Relaxed structures from a DFT study of atomic Cl adsorbed on fluorinated hexagonal La2O3(0001), with 15.0 F per nm²

They can include metastable forms and reference structures, such as a clean host or a free molecule. Learned potentials proposed many of the starting structures, and made any amorphous part.

A slab (ClF18La36O45, net moment 1 μB), relaxed in r2SCAN+rVV10 with the first 45 atoms held:
100
Lattice="11.7859 0 0 -5.893 10.2069 0 0 0 28" pbc="T T F"
O 1.963 1.134 5
O 5.891 1.134 5
O 9.82 1.134 5
O -0.001 4.536 5
O 3.927 4.536 5
O 7.856 4.536 5
O -1.966 7.938 5
O 1.963 7.938 5
O 5.891 7.938 5
La -0.001 2.267 5.603
La 3.928 2.267 5.603
La 7.856 2.267 5.603
La -1.965 5.67 5.603
La 1.963 5.67 5.603
La 5.892 5.67 5.603
La -3.93 9.072 5.603
La -0.001 9.072 5.603
La 3.928 9.072 5.603
O 3.926 0 7.106
O 7.855 0 7.106
O 11.784 0 7.106
O 1.962 3.402 7.106
O 5.891 3.402 7.106
O 9.82 3.402 7.106
O -0.002 6.805 7.106
O 3.926 6.805 7.106
O 7.855 6.805 7.106
La 1.96 1.131 8.585
La 5.888 1.131 8.585
La 9.817 1.131 8.585
La -0.005 4.533 8.585
La 3.924 4.533 8.585
La 7.853 4.533 8.585
La -1.969 7.936 8.585
La 1.96 7.936 8.585
La 5.888 7.936 8.585
O -0.004 2.265 9.241
O 3.924 2.265 9.241
O 7.853 2.265 9.241
O -1.968 5.668 9.241
O 1.96 5.668 9.241
O 5.889 5.668 9.241
O -3.933 9.07 9.241
O -0.004 9.07 9.241
O 3.924 9.07 9.241
O 1.986 1.134 10.941
O -2.018 7.9 10.951
O 5.867 7.985 10.954
O 9.716 1.065 11.092
O 5.895 1.282 11.099
O 7.942 4.448 11.143
O -0.027 4.526 11.148
O 3.959 4.522 11.178
O 1.98 7.932 11.177
La 0.044 2.145 11.713
La 3.837 2.254 11.677
La -1.93 5.752 11.699
La 5.987 5.788 11.722
La 3.961 8.998 11.703
La -3.923 9.077 11.712
La 7.872 2.228 11.785
La 1.957 5.654 11.753
La -0.124 9.118 11.779
O 1.701 2.983 13.184
O 4.471 6.802 13.229
O -0.328 7.175 13.193
O -4.067 7.213 13.326
O -2.225 9.96 13.299
O -5.515 10.188 13.301
O -1.415 2.679 13.566
O 1.04 10.015 13.612
F 6.269 4.331 13.66
F 4.372 2.451 14.063
F -2.182 5.181 14.129
O 1.973 5.692 14.132
F 3.7 9.408 14.151
F 7.9 2.362 14.43
La 2.219 1.141 14.719
La -2.104 7.727 14.736
La 5.813 8.166 14.735
La 1.604 7.942 14.831
La 0.245 4.295 14.857
La 4.034 4.923 14.897
La 5.992 1.026 15.391
La 9.826 1.194 15.621
F -3.914 9.095 15.613
La 7.792 4.487 15.706
F 0.259 2.01 15.806
F 6.014 6.046 15.849
F 2.348 3.581 15.898
F -0.088 6.389 15.883
F 3.609 7.103 15.897
F -0.379 8.961 15.857
F 5.65 3.444 16.089
F -1.777 3.594 16.141
F 2.086 9.941 16.185
F 3.893 0.908 16.318
F -3.106 6.434 16.443
F 5.211 9.719 16.422
Cl 7.859 2.253 17.572

A slab (ClF18La36O45, net moment 1 μB), relaxed in r2SCAN+rVV10 with the first 45 atoms held:
100
Lattice="11.7859 0 0 -5.893 10.2069 0 0 0 28" pbc="T T F"
O 1.963 1.134 5
O 5.891 1.134 5
O 9.82 1.134 5
O -0.001 4.536 5
O 3.927 4.536 5
O 7.856 4.536 5
O -1.966 7.938 5
O 1.963 7.938 5
O 5.891 7.938 5
La -0.001 2.267 5.603
La 3.928 2.267 5.603
La 7.856 2.267 5.603
La -1.965 5.67 5.603
La 1.963 5.67 5.603
La 5.892 5.67 5.603
La -3.93 9.072 5.603
La -0.001 9.072 5.603
La 3.928 9.072 5.603
O 3.926 0 7.106
O 7.855 0 7.106
O 11.784 0 7.106
O 1.962 3.402 7.106
O 5.891 3.402 7.106
O 9.82 3.402 7.106
O -0.002 6.805 7.106
O 3.926 6.805 7.106
O 7.855 6.805 7.106
La 1.96 1.131 8.585
La 5.888 1.131 8.585
La 9.817 1.131 8.585
La -0.005 4.533 8.585
La 3.924 4.533 8.585
La 7.853 4.533 8.585
La -1.969 7.936 8.585
La 1.96 7.936 8.585
La 5.888 7.936 8.585
O -0.004 2.265 9.241
O 3.924 2.265 9.241
O 7.853 2.265 9.241
O -1.968 5.668 9.241
O 1.96 5.668 9.241
O 5.889 5.668 9.241
O -3.933 9.07 9.241
O -0.004 9.07 9.241
O 3.924 9.07 9.241
O 1.983 1.139 10.947
O -2.019 7.89 10.958
O 5.871 7.984 10.951
O 9.728 1.064 11.086
O 5.883 1.266 11.091
O -0.021 4.536 11.136
O 7.937 4.465 11.139
O 3.963 4.522 11.175
O 1.974 7.931 11.173
La 0.043 2.155 11.723
La 7.872 2.232 11.737
La 3.84 2.26 11.678
La -1.925 5.744 11.718
La 5.982 5.795 11.726
La 3.963 8.995 11.701
La -3.927 9.079 11.718
La 1.961 5.654 11.754
La -0.122 9.108 11.782
O 1.717 2.993 13.177
O 4.46 6.816 13.221
O -0.347 7.168 13.211
O -2.225 9.941 13.316
O -5.531 10.192 13.294
O -4.069 7.238 13.35
O -1.405 2.803 13.509
O 1.047 9.993 13.626
F 6.222 4.346 13.672
F 4.384 2.452 14.068
O 1.971 5.694 14.135
F 3.683 9.403 14.139
F 7.886 2.392 14.233
F -2.226 5.249 14.22
La 2.221 1.161 14.726
La -2.108 7.771 14.739
La 5.802 8.179 14.75
La 0.231 4.325 14.88
La 4.027 4.924 14.898
La 1.61 7.946 14.853
La 6.027 1.04 15.385
La 9.783 1.217 15.535
F -3.933 9.133 15.608
La 7.765 4.41 15.707
F 0.228 2.017 15.753
F 6.027 6.028 15.796
F 2.333 3.579 15.902
F -0.041 6.41 15.903
F 3.626 7.101 15.904
F -0.371 8.982 15.862
F 5.633 3.44 16.158
F -1.795 3.561 16.176
F 2.097 9.94 16.233
F 3.917 0.927 16.305
F 5.158 9.761 16.401
F 7.857 2.229 16.726
Cl -3.031 6.521 17.198

A slab (ClF18La36O45, net moment 1 μB), relaxed in r2SCAN+rVV10 with the first 45 atoms held:
100
Lattice="11.7859 0 0 -5.893 10.2069 0 0 0 28" pbc="T T F"
O 1.963 1.134 5
O 5.891 1.134 5
O 9.82 1.134 5
O -0.001 4.536 5
O 3.927 4.536 5
O 7.856 4.536 5
O -1.966 7.938 5
O 1.963 7.938 5
O 5.891 7.938 5
La -0.001 2.267 5.603
La 3.928 2.267 5.603
La 7.856 2.267 5.603
La -1.965 5.67 5.603
La 1.963 5.67 5.603
La 5.892 5.67 5.603
La -3.93 9.072 5.603
La -0.001 9.072 5.603
La 3.928 9.072 5.603
O 3.926 0 7.106
O 7.855 0 7.106
O 11.784 0 7.106
O 1.962 3.402 7.106
O 5.891 3.402 7.106
O 9.82 3.402 7.106
O -0.002 6.805 7.106
O 3.926 6.805 7.106
O 7.855 6.805 7.106
La 1.96 1.131 8.585
La 5.888 1.131 8.585
La 9.817 1.131 8.585
La -0.005 4.533 8.585
La 3.924 4.533 8.585
La 7.853 4.533 8.585
La -1.969 7.936 8.585
La 1.96 7.936 8.585
La 5.888 7.936 8.585
O -0.004 2.265 9.241
O 3.924 2.265 9.241
O 7.853 2.265 9.241
O -1.968 5.668 9.241
O 1.96 5.668 9.241
O 5.889 5.668 9.241
O -3.933 9.07 9.241
O -0.004 9.07 9.241
O 3.924 9.07 9.241
O 1.999 1.109 10.935
O -2.016 7.92 10.956
O 5.857 7.996 10.958
O 9.725 1.07 11.085
O 5.899 1.254 11.119
O 7.941 4.464 11.12
O -0.024 4.519 11.168
O 3.951 4.513 11.185
O 1.977 7.942 11.188
La 0.06 2.144 11.71
La 3.83 2.241 11.694
La 7.867 2.243 11.735
La -1.927 5.759 11.686
La 5.978 5.792 11.715
La 3.958 9.01 11.73
La -3.922 9.068 11.706
La 1.96 5.663 11.763
La -0.116 9.111 11.819
O 1.774 2.919 13.209
O 4.443 6.799 13.211
O -0.336 7.141 13.175
O -4.08 7.162 13.297
O -2.256 9.935 13.295
O -5.567 10.183 13.282
F 6.219 4.272 13.615
O -1.212 2.458 13.73
O 1.056 9.91 13.749
F 4.411 2.368 14.093
F -2.154 5.062 14.077
O 1.956 5.623 14.144
F 7.921 2.318 14.218
F 3.683 9.368 14.238
La -2.126 7.653 14.726
La 2.244 1.109 14.77
La 5.775 8.082 14.777
La 0.246 4.197 14.895
La 4.029 4.837 14.875
La 1.573 7.837 14.876
La 6.025 0.996 15.456
La 9.864 1.194 15.643
La 7.803 4.37 15.614
F -3.918 9.035 15.583
F 6.034 5.953 15.796
F -0.469 8.923 15.816
F 2.379 3.526 15.928
F -0.14 6.323 15.869
F 3.651 6.992 15.883
F 0.311 1.973 15.953
F 5.652 3.401 16.138
F -1.767 3.58 16.251
F 3.914 0.91 16.366
F -3.125 6.327 16.397
F 5.307 9.706 16.392
F 7.877 2.224 16.697
Cl 2.107 9.608 17.093

A slab (ClF18La36O45, net moment 1 μB), relaxed in r2SCAN+rVV10 with the first 45 atoms held:
100
Lattice="11.7859 0 0 -5.893 10.2069 0 0 0 28" pbc="T T F"
O 1.963 1.134 5
O 5.891 1.134 5
O 9.82 1.134 5
O -0.001 4.536 5
O 3.927 4.536 5
O 7.856 4.536 5
O -1.966 7.938 5
O 1.963 7.938 5
O 5.891 7.938 5
La -0.001 2.267 5.603
La 3.928 2.267 5.603
La 7.856 2.267 5.603
La -1.965 5.67 5.603
La 1.963 5.67 5.603
La 5.892 5.67 5.603
La -3.93 9.072 5.603
La -0.001 9.072 5.603
La 3.928 9.072 5.603
O 3.926 0 7.106
O 7.855 0 7.106
O 11.784 0 7.106
O 1.962 3.402 7.106
O 5.891 3.402 7.106
O 9.82 3.402 7.106
O -0.002 6.805 7.106
O 3.926 6.805 7.106
O 7.855 6.805 7.106
La 1.96 1.131 8.585
La 5.888 1.131 8.585
La 9.817 1.131 8.585
La -0.005 4.533 8.585
La 3.924 4.533 8.585
La 7.853 4.533 8.585
La -1.969 7.936 8.585
La 1.96 7.936 8.585
La 5.888 7.936 8.585
O -0.004 2.265 9.241
O 3.924 2.265 9.241
O 7.853 2.265 9.241
O -1.968 5.668 9.241
O 1.96 5.668 9.241
O 5.889 5.668 9.241
O -3.933 9.07 9.241
O -0.004 9.07 9.241
O 3.924 9.07 9.241
O 1.99 1.123 10.949
O -2.01 7.901 10.967
O 5.867 7.996 10.957
O 9.726 1.049 11.081
O 5.894 1.262 11.082
O -0.025 4.538 11.141
O 7.932 4.47 11.135
O 1.979 7.926 11.15
O 3.968 4.527 11.168
La 3.834 2.249 11.681
La 7.881 2.225 11.735
La -1.926 5.732 11.71
La 5.973 5.8 11.72
La 3.946 8.991 11.71
La -3.92 9.082 11.72
La 0.026 2.159 11.761
La 1.963 5.642 11.751
La -0.111 9.109 11.762
O 1.779 3.001 13.152
O 4.449 6.834 13.232
O -0.313 7.184 13.177
O -4.086 7.229 13.344
O -2.19 9.981 13.29
O -5.461 10.169 13.358
O 1.141 9.995 13.532
O -1.314 2.724 13.597
F 6.211 4.402 13.693
F 4.413 2.457 14.07
O 1.948 5.691 14.129
F 7.827 2.415 14.209
F -2.188 5.261 14.156
F 3.757 9.43 14.183
La 2.245 1.161 14.748
La 5.843 8.154 14.748
La 0.191 4.288 14.848
La -2.089 7.737 14.756
La 4.017 4.917 14.911
La 1.635 7.933 14.851
La 6.043 1.093 15.403
La 9.807 1.329 15.473
F -3.866 9.111 15.608
La 7.785 4.48 15.667
F 0.266 2.039 15.795
F -0.35 9.011 15.798
F 2.347 3.563 15.884
F 6 6.037 15.863
F -0.101 6.43 15.87
F 3.577 7.058 15.917
F 2.066 10.005 16.135
F 5.642 3.452 16.16
F -1.784 3.662 16.243
F 3.952 0.942 16.329
F -3.138 6.441 16.435
F 7.877 2.284 16.695
Cl 5.206 9.66 17.108
